Relaxed structures from a DFT study of the fcc Cu(001) / 4 atomic planes of rock-salt TiN(001) / fcc Cu(001) junction

They can include metastable forms and reference structures, such as a clean host or a free molecule. Learned potentials proposed many of the starting structures, and made any amorphous part.

The stack (Cu183N40Ti40), relaxed in r2SCAN under constraints:
263
Lattice="9.2319 0 0 0 9.2319 0 0 0 46" pbc="T T F"
Cu 7.457 0.355 6.5
Cu 3.906 1.065 6.5
Cu 0.355 1.775 6.5
Cu 6.036 2.486 6.5
Cu 2.486 3.196 6.5
Cu 8.167 3.906 6.5
Cu 4.616 4.616 6.5
Cu 1.065 5.326 6.5
Cu 6.746 6.036 6.5
Cu 3.196 6.746 6.5
Cu 8.877 7.457 6.5
Cu 5.326 8.167 6.5
Cu 1.775 8.877 6.5
Cu 0 0 8.255
Cu 5.681 0.71 8.255
Cu 2.13 1.42 8.255
Cu 7.812 2.13 8.255
Cu 4.261 2.841 8.255
Cu 0.71 3.551 8.255
Cu 6.391 4.261 8.255
Cu 2.841 4.971 8.255
Cu 8.522 5.681 8.255
Cu 4.971 6.391 8.255
Cu 1.42 7.101 8.255
Cu 7.101 7.812 8.255
Cu 3.551 8.522 8.255
Cu 7.457 0.355 10.009
Cu 3.906 1.065 10.009
Cu 0.355 1.775 10.009
Cu 6.036 2.486 10.009
Cu 2.486 3.196 10.009
Cu 8.167 3.906 10.009
Cu 4.616 4.616 10.009
Cu 1.065 5.326 10.009
Cu 6.746 6.036 10.009
Cu 3.196 6.746 10.009
Cu 8.877 7.457 10.009
Cu 5.326 8.167 10.009
Cu 1.775 8.877 10.009
Cu 0.713 3.551 11.739
Cu 5.671 0.679 11.764
Cu 2.122 1.39 11.778
Cu 7.814 2.1 11.757
Cu 4.249 2.83 11.773
Cu 6.411 4.273 11.773
Cu 2.844 5.002 11.757
Cu 8.537 5.712 11.779
Cu 4.987 6.423 11.764
Cu 1.42 7.129 11.774
Cu 7.119 7.811 11.763
Cu 3.538 8.523 11.763
Cu 0.006 9.205 11.773
Cu 6.037 2.431 13.45
Cu 4.629 4.673 13.45
Cu 7.462 0.264 13.546
Cu 3.857 0.998 13.54
Cu 0.338 1.719 13.49
Cu 2.437 3.217 13.469
Cu 8.229 3.886 13.471
Cu 1.094 5.384 13.491
Cu 6.809 6.106 13.543
Cu 3.201 6.837 13.545
Cu 8.902 7.514 13.639
Cu 5.332 8.166 13.55
Cu 1.762 8.821 13.637
Cu 4.211 2.913 15.086
Cu 6.463 4.193 15.089
Cu 5.626 0.702 15.224
Cu 2.025 1.432 15.198
Cu 7.818 1.995 15.162
Cu 2.851 5.107 15.163
Cu 8.647 5.673 15.204
Cu 5.042 6.4 15.227
Cu 0.722 3.552 15.271
Cu 0.038 0.004 15.586
Cu 1.404 7.1 15.585
Cu 7.047 7.913 15.608
Cu 3.627 8.42 15.598
Cu 5.903 2.478 16.8
Cu 4.781 4.625 16.806
Cu 3.561 1.427 16.884
Cu 8.143 3.494 16.912
Cu 2.548 3.603 16.908
Cu 7.127 5.66 16.903
Cu 7.759 0.943 17.426
Cu 0.904 1.891 17.359
Cu 0.563 5.209 17.357
Cu 2.938 6.17 17.419
Cu 8.746 7.611 17.414
Cu 1.946 8.718 17.413
Cu 5.337 0.124 17.529
Cu 5.365 6.986 17.525
Ti 0.276 0.314 19.538
N 4.901 0.324 19.536
N 7.667 1.23 19.533
Ti 3.042 1.279 19.486
N 1.19 2.172 19.514
Ti 5.816 2.182 19.488
Ti 8.584 3.088 19.499
Ti 2.137 4.022 19.498
N 0.296 4.936 19.522
Ti 4.905 4.928 19.485
Ti 7.677 5.828 19.493
N 3.051 5.876 19.537
Ti 1.208 6.79 19.543
N 5.818 6.781 19.544
N 8.591 7.691 19.499
N 2.127 8.646 19.494
N 3.978 3.099 19.567
N 6.743 4.01 19.574
Ti 3.945 7.739 19.558
Ti 6.772 8.595 19.557
N 0.28 0.323 21.629
Ti 4.899 0.333 21.641
N 3.05 1.25 21.62
N 5.823 2.168 21.623
N 8.593 3.09 21.64
N 2.128 4.018 21.64
N 4.898 4.939 21.629
N 7.671 5.856 21.644
N 1.208 6.784 21.644
N 3.977 7.71 21.631
N 6.744 8.628 21.631
Ti 7.668 1.246 21.651
Ti 1.207 2.172 21.655
Ti 3.977 3.096 21.66
Ti 6.744 4.011 21.666
Ti 0.283 4.935 21.664
Ti 3.053 5.861 21.658
Ti 5.821 6.774 21.651
Ti 8.594 7.697 21.662
Ti 2.126 8.642 21.655
Ti 0.287 0.324 23.801
N 4.9 0.322 23.811
N 7.672 1.243 23.818
Ti 3.059 1.255 23.803
N 1.212 2.174 23.824
Ti 5.827 2.165 23.806
N 3.979 3.096 23.83
Ti 8.601 3.089 23.827
Ti 2.134 4.024 23.827
N 6.75 4.009 23.84
N 0.283 4.937 23.842
Ti 4.902 4.937 23.818
Ti 7.665 5.849 23.83
N 3.05 5.866 23.826
Ti 1.195 6.786 23.816
N 5.82 6.781 23.819
Ti 3.97 7.713 23.797
N 8.587 7.704 23.823
N 2.128 8.635 23.815
Ti 6.742 8.625 23.798
N 0.285 0.323 25.913
Ti 4.902 0.32 25.946
Ti 7.687 1.215 25.931
N 3.069 1.257 25.898
Ti 1.247 2.172 25.933
N 5.835 2.152 25.903
Ti 4.004 3.105 25.932
Ti 6.749 3.974 25.937
Ti 0.283 4.94 25.947
N 4.899 4.938 25.928
Ti 3.048 5.902 25.934
Ti 5.794 6.771 25.934
N 3.965 7.723 25.893
Ti 8.554 7.707 25.93
N 6.732 8.619 25.895
Ti 2.118 8.659 25.931
N 8.614 3.077 25.99
N 2.144 4.037 25.99
N 7.653 5.841 25.99
N 1.186 6.8 25.983
Cu 8.93 3.103 28.085
Cu 2.099 4.377 28.091
Cu 7.667 5.507 28.089
Cu 0.826 6.769 28.095
Cu 1.323 0.98 28.404
Cu 6.871 1.706 28.443
Cu 5.533 3.869 28.403
Cu 4.196 6.02 28.416
Cu 8.403 8.876 28.412
Cu 3.484 2.319 28.45
Cu 6.25 7.541 28.465
Cu 2.861 8.171 28.466
Cu 4.87 0.315 28.617
Cu 0.258 4.934 29.829
Cu 1.6 2.827 30.006
Cu 7.38 3.589 30.003
Cu 2.36 6.285 30.019
Cu 8.139 7.04 30.017
Cu 8.755 1.437 30.066
Cu 3.753 4.207 30.07
Cu 5.986 5.661 30.072
Cu 0.976 8.437 30.075
Cu 3.052 0.67 30.216
Cu 5.217 2.138 30.209
Cu 4.522 7.739 30.223
Cu 6.684 9.208 30.215
Cu 1.275 1.048 31.846
Cu 9.127 3.203 31.81
Cu 5.597 3.911 31.846
Cu 1.986 4.575 31.812
Cu 7.753 5.292 31.812
Cu 4.143 5.958 31.847
Cu 0.611 6.668 31.815
Cu 8.459 8.828 31.847
Cu 4.869 0.324 31.894
Cu 7.028 1.79 31.863
Cu 3.404 2.48 31.864
Cu 6.337 7.393 31.865
Cu 2.708 8.086 31.866
Cu 3.079 0.674 33.594
Cu 8.775 1.395 33.603
Cu 5.223 2.111 33.595
Cu 1.657 2.814 33.603
Cu 7.364 3.533 33.603
Cu 3.796 4.225 33.604
Cu 0.253 4.935 33.605
Cu 5.943 5.646 33.603
Cu 2.375 6.339 33.603
Cu 8.081 7.058 33.603
Cu 4.516 7.763 33.593
Cu 0.962 8.479 33.603
Cu 6.659 9.2 33.594
Cu 4.869 0.32 35.357
Cu 1.319 1.031 35.357
Cu 7 1.741 35.357
Cu 3.449 2.451 35.357
Cu 9.13 3.161 35.357
Cu 5.579 3.871 35.357
Cu 2.029 4.581 35.357
Cu 7.71 5.292 35.357
Cu 4.159 6.002 35.357
Cu 0.608 6.712 35.357
Cu 6.29 7.422 35.357
Cu 2.739 8.132 35.357
Cu 8.42 8.842 35.357
Cu 3.094 0.676 37.112
Cu 8.775 1.386 37.112
Cu 5.224 2.096 37.112
Cu 1.674 2.806 37.112
Cu 7.355 3.516 37.112
Cu 3.804 4.226 37.112
Cu 0.253 4.936 37.112
Cu 5.934 5.647 37.112
Cu 2.384 6.357 37.112
Cu 8.065 7.067 37.112
Cu 4.514 7.777 37.112
Cu 0.963 8.487 37.112
Cu 6.645 9.197 37.112
Cu 4.869 0.32 38.867
Cu 1.319 1.031 38.867
Cu 7 1.741 38.867
Cu 3.449 2.451 38.867
Cu 9.13 3.161 38.867
Cu 5.579 3.871 38.867
Cu 2.029 4.581 38.867
Cu 7.71 5.292 38.867
Cu 4.159 6.002 38.867
Cu 0.608 6.712 38.867
Cu 6.29 7.422 38.867
Cu 2.739 8.132 38.867
Cu 8.42 8.842 38.867

One of the parted halves (Cu91N40Ti40), relaxed in r2SCAN with the first 39 atoms held:
171
Lattice="9.2319 0 0 0 9.2319 0 0 0 46" pbc="T T F"
Cu 7.457 0.355 6.5
Cu 3.906 1.065 6.5
Cu 0.355 1.775 6.5
Cu 6.036 2.486 6.5
Cu 2.486 3.196 6.5
Cu 8.167 3.906 6.5
Cu 4.616 4.616 6.5
Cu 1.065 5.326 6.5
Cu 6.746 6.036 6.5
Cu 3.196 6.746 6.5
Cu 8.877 7.457 6.5
Cu 5.326 8.167 6.5
Cu 1.775 8.877 6.5
Cu 0 0 8.255
Cu 5.681 0.71 8.255
Cu 2.13 1.42 8.255
Cu 7.812 2.13 8.255
Cu 4.261 2.841 8.255
Cu 0.71 3.551 8.255
Cu 6.391 4.261 8.255
Cu 2.841 4.971 8.255
Cu 8.522 5.681 8.255
Cu 4.971 6.391 8.255
Cu 1.42 7.101 8.255
Cu 7.101 7.812 8.255
Cu 3.551 8.522 8.255
Cu 7.457 0.355 10.009
Cu 3.906 1.065 10.009
Cu 0.355 1.775 10.009
Cu 6.036 2.486 10.009
Cu 2.486 3.196 10.009
Cu 8.167 3.906 10.009
Cu 4.616 4.616 10.009
Cu 1.065 5.326 10.009
Cu 6.746 6.036 10.009
Cu 3.196 6.746 10.009
Cu 8.877 7.457 10.009
Cu 5.326 8.167 10.009
Cu 1.775 8.877 10.009
Cu 4.279 2.82 11.744
Cu 6.373 4.282 11.744
Cu 1.441 7.12 11.744
Cu 9.211 9.214 11.744
Cu 5.682 0.679 11.782
Cu 2.147 1.393 11.772
Cu 7.785 2.113 11.772
Cu 0.71 3.551 11.786
Cu 2.868 4.988 11.771
Cu 8.505 5.708 11.772
Cu 4.97 6.423 11.782
Cu 7.07 7.81 11.782
Cu 3.582 8.523 11.782
Cu 0.311 1.695 13.456
Cu 5.99 2.47 13.505
Cu 2.565 3.153 13.455
Cu 8.087 3.949 13.455
Cu 4.662 4.632 13.505
Cu 1.109 5.407 13.456
Cu 8.862 7.502 13.505
Cu 1.79 8.832 13.505
Cu 7.407 0.285 13.583
Cu 3.974 1.016 13.582
Cu 6.678 6.085 13.582
Cu 3.245 6.816 13.582
Cu 5.326 8.167 13.7
Cu 0.71 3.551 14.984
Cu 2.088 1.356 15.106
Cu 7.747 2.173 15.106
Cu 2.905 4.929 15.106
Cu 8.564 5.746 15.106
Cu 4.343 2.822 15.341
Cu 6.31 4.28 15.34
Cu 1.44 7.185 15.339
Cu 9.212 9.148 15.339
Cu 5.822 0.684 15.56
Cu 4.829 6.418 15.56
Cu 7.073 7.67 15.56
Cu 3.578 8.663 15.56
Cu 0.14 1.915 16.744
Cu 2.342 2.982 16.746
Cu 8.31 4.121 16.747
Cu 1.28 5.188 16.744
Cu 1.903 0.388 17.302
Cu 6.778 2.362 17.302
Cu 3.872 4.742 17.303
Cu 8.748 6.714 17.302
Cu 5.325 8.167 17.342
Cu 4.315 1.474 17.36
Cu 6.336 5.628 17.361
Cu 2.789 7.156 17.36
Cu 7.861 9.18 17.36
Ti 9.013 1.725 19.331
Ti 2.537 2.623 19.333
Ti 8.113 4.48 19.333
Ti 1.637 5.379 19.331
N 1.63 0.764 19.376
Ti 6.222 0.781 19.407
N 4.382 1.7 19.4
N 7.153 2.631 19.376
N 0.709 3.552 19.446
Ti 5.325 3.552 19.38
N 3.497 4.473 19.376
N 6.268 5.403 19.4
Ti 4.428 6.322 19.407
N 9.02 6.339 19.376
N 2.561 7.225 19.399
Ti 7.171 7.27 19.407
Ti 0.709 8.168 19.379
N 5.325 8.168 19.393
Ti 3.479 9.065 19.407
N 8.089 9.111 19.399
Ti 1.626 0.787 21.523
N 6.245 0.788 21.496
Ti 4.391 1.706 21.532
N 9.016 1.708 21.484
N 2.553 2.627 21.485
Ti 7.177 2.634 21.523
Ti 0.709 3.552 21.538
N 5.325 3.552 21.478
Ti 3.473 4.47 21.523
N 8.097 4.476 21.485
N 1.634 5.395 21.484
Ti 6.259 5.398 21.532
N 4.405 6.315 21.496
Ti 9.024 6.317 21.523
Ti 2.555 7.233 21.532
N 7.178 7.248 21.496
N 0.709 8.168 21.476
Ti 5.325 8.168 21.544
N 3.472 9.088 21.496
Ti 8.095 9.102 21.532
N 1.63 0.783 23.661
Ti 6.249 0.786 23.654
N 4.401 1.706 23.662
Ti 9.018 1.707 23.663
Ti 2.553 2.628 23.662
N 7.172 2.63 23.662
N 0.709 3.552 23.676
Ti 5.325 3.552 23.653
N 3.478 4.473 23.662
Ti 8.097 4.475 23.662
Ti 1.633 5.396 23.663
N 6.249 5.397 23.662
Ti 4.402 6.318 23.654
N 9.02 6.321 23.661
N 2.555 7.243 23.661
Ti 7.175 7.244 23.654
Ti 0.709 8.168 23.652
N 5.325 8.168 23.667
Ti 3.475 9.092 23.654
N 8.095 9.092 23.661
Ti 1.632 0.782 25.682
Ti 4.401 1.706 25.68
Ti 7.172 2.628 25.683
Ti 0.709 3.552 25.691
Ti 3.478 4.475 25.683
Ti 6.249 5.397 25.68
Ti 9.018 6.321 25.682
Ti 2.554 7.244 25.68
Ti 5.325 8.168 25.68
Ti 8.096 9.091 25.68
N 6.247 0.782 25.858
N 9.017 1.705 25.866
N 2.556 2.628 25.866
N 5.325 3.552 25.857
N 8.094 4.475 25.865
N 1.633 5.399 25.866
N 4.402 6.321 25.858
N 7.171 7.245 25.859
N 0.709 8.168 25.857
N 3.479 9.09 25.858

One of the parted halves (Cu91), relaxed in r2SCAN with the first 39 atoms held:
91
Lattice="9.2319 0 0 0 9.2319 0 0 0 46" pbc="T T F"
Cu 2.851 0.345 35.163
Cu 8.532 1.056 35.163
Cu 4.981 1.766 35.163
Cu 1.431 2.476 35.163
Cu 7.112 3.186 35.163
Cu 3.561 3.896 35.163
Cu 0.01 4.606 35.163
Cu 5.691 5.316 35.163
Cu 2.141 6.027 35.163
Cu 7.822 6.737 35.163
Cu 4.271 7.447 35.163
Cu 0.72 8.157 35.163
Cu 6.402 8.867 35.163
Cu 1.075 0.7 36.918
Cu 6.757 1.411 36.918
Cu 3.206 2.121 36.918
Cu 8.887 2.831 36.918
Cu 5.336 3.541 36.918
Cu 1.786 4.251 36.918
Cu 7.467 4.961 36.918
Cu 3.916 5.671 36.918
Cu 0.365 6.382 36.918
Cu 6.046 7.092 36.918
Cu 2.496 7.802 36.918
Cu 8.177 8.512 36.918
Cu 4.626 9.222 36.918
Cu 2.851 0.345 38.673
Cu 8.532 1.056 38.673
Cu 4.981 1.766 38.673
Cu 1.431 2.476 38.673
Cu 7.112 3.186 38.673
Cu 3.561 3.896 38.673
Cu 0.01 4.606 38.673
Cu 5.691 5.316 38.673
Cu 2.141 6.027 38.673
Cu 7.822 6.737 38.673
Cu 4.271 7.447 38.673
Cu 0.72 8.157 38.673
Cu 6.402 8.867 38.673
Cu 2.851 0.345 28.181
Cu 8.532 1.055 28.18
Cu 4.981 1.766 28.181
Cu 1.431 2.475 28.181
Cu 7.112 3.187 28.18
Cu 3.561 3.896 28.181
Cu 0.011 4.606 28.18
Cu 5.691 5.317 28.181
Cu 2.141 6.026 28.18
Cu 7.822 6.737 28.18
Cu 4.27 7.447 28.18
Cu 0.721 8.157 28.18
Cu 6.401 8.868 28.18
Cu 1.075 0.7 29.88
Cu 6.757 1.411 29.88
Cu 3.206 2.121 29.881
Cu 8.887 2.83 29.88
Cu 5.337 3.541 29.881
Cu 1.785 4.251 29.881
Cu 7.467 4.961 29.88
Cu 3.916 5.672 29.881
Cu 0.366 6.382 29.88
Cu 6.047 7.092 29.881
Cu 2.496 7.802 29.881
Cu 8.177 8.512 29.88
Cu 4.627 9.222 29.881
Cu 2.851 0.345 31.649
Cu 8.532 1.056 31.649
Cu 4.982 1.766 31.649
Cu 1.431 2.475 31.649
Cu 7.112 3.186 31.649
Cu 3.562 3.896 31.649
Cu 0.01 4.606 31.649
Cu 5.692 5.317 31.649
Cu 2.14 6.026 31.649
Cu 7.822 6.737 31.649
Cu 4.271 7.447 31.649
Cu 0.72 8.157 31.649
Cu 6.402 8.867 31.649
Cu 1.076 0.7 33.406
Cu 6.757 1.411 33.405
Cu 3.206 2.121 33.405
Cu 8.887 2.831 33.405
Cu 5.336 3.541 33.405
Cu 1.786 4.251 33.405
Cu 7.467 4.961 33.406
Cu 3.916 5.671 33.405
Cu 0.365 6.382 33.406
Cu 6.047 7.092 33.406
Cu 2.496 7.802 33.405
Cu 8.177 8.512 33.406
Cu 4.626 9.222 33.406
